Relaxed point defects in PbTi15Rb16O40 (Cm)

Each is one defect in a periodic cell, named by the atoms that it adds and removes. Nearby atoms may have rearranged, and its site needn't be the most stable one. Unless it was free, the lattice is the bulk crystal's, which may come from another functional.

One O vacancy (O39PbRb16Ti15), relaxed in r2SCAN+U:
71
Lattice="-7.0724 -7.6504 -0.0245 -7.0724 7.6504 -0.0245 16.1236 0 -11.1966" pbc="T T T"
O 5.854 0 -11.2
O 12.618 0 -11.178
Rb 7.714 -5.625 -10.151
Rb 7.714 5.625 -10.151
Rb 7.807 -1.87 -10.075
Rb 7.807 1.87 -10.075
O 9.973 -3.893 -9.753
O 9.995 0 -9.817
O 9.973 3.893 -9.753
Pb 4.259 0 -9.744
Ti 4.608 -3.832 -9.535
Ti 11.687 0 -9.518
Ti 4.608 3.832 -9.535
O 5.058 -5.747 -9.2
O 5.141 -2.012 -9.173
O 5.141 2.012 -9.173
O 5.058 5.747 -9.2
O 5.014 -3.859 -7.56
O -2.089 0 -7.61
O 5.014 3.859 -7.56
O 5.012 0 -7.546
Ti -1.598 -1.906 -7.261
Ti -1.598 1.906 -7.261
Ti 5.468 -1.904 -7.235
Ti 5.468 1.904 -7.235
O 0.111 -1.881 -7.044
O 0.111 1.881 -7.044
O 7.159 -1.919 -6.914
O 7.159 1.919 -6.914
Rb 2.278 -3.835 -6.688
Rb 2.278 3.835 -6.688
Rb 9.335 0 -6.644
Rb 2.317 0 -6.509
O -2.454 -1.89 -5.567
O 4.51 -1.944 -5.589
O -2.454 1.89 -5.567
O 4.51 1.944 -5.589
Rb -0.269 -3.877 -4.54
Rb -7.317 0 -4.522
Rb -0.276 0 -4.539
Rb -0.269 3.877 -4.54
O -5.09 -1.883 -4.203
O 1.909 -1.943 -4.184
O -5.09 1.883 -4.203
O 1.909 1.943 -4.184
Ti -3.392 -1.9 -3.93
Ti 3.619 -1.921 -3.934
Ti -3.392 1.9 -3.93
Ti 3.619 1.921 -3.934
O -2.998 -3.818 -3.587
O -2.926 0 -3.554
O 4.02 0 -3.621
O -2.998 3.818 -3.587
O -3.047 -5.744 -2.016
O -2.961 -1.908 -1.971
O -2.961 1.908 -1.971
O -3.047 5.744 -2.016
Ti -9.601 0 -1.709
Ti -2.608 -3.849 -1.634
O -7.877 0 -1.605
Ti -2.543 0 -1.595
Ti -2.608 3.849 -1.634
O -7.985 -3.769 -1.352
O -7.985 3.769 -1.352
Rb -5.857 -5.571 -1.32
Rb -5.857 5.571 -1.32
O -0.845 0 -1.216
Rb -5.772 -1.871 -1.108
Rb -5.772 1.871 -1.108
O -3.573 -3.804 -0.015
O -3.573 3.804 -0.015
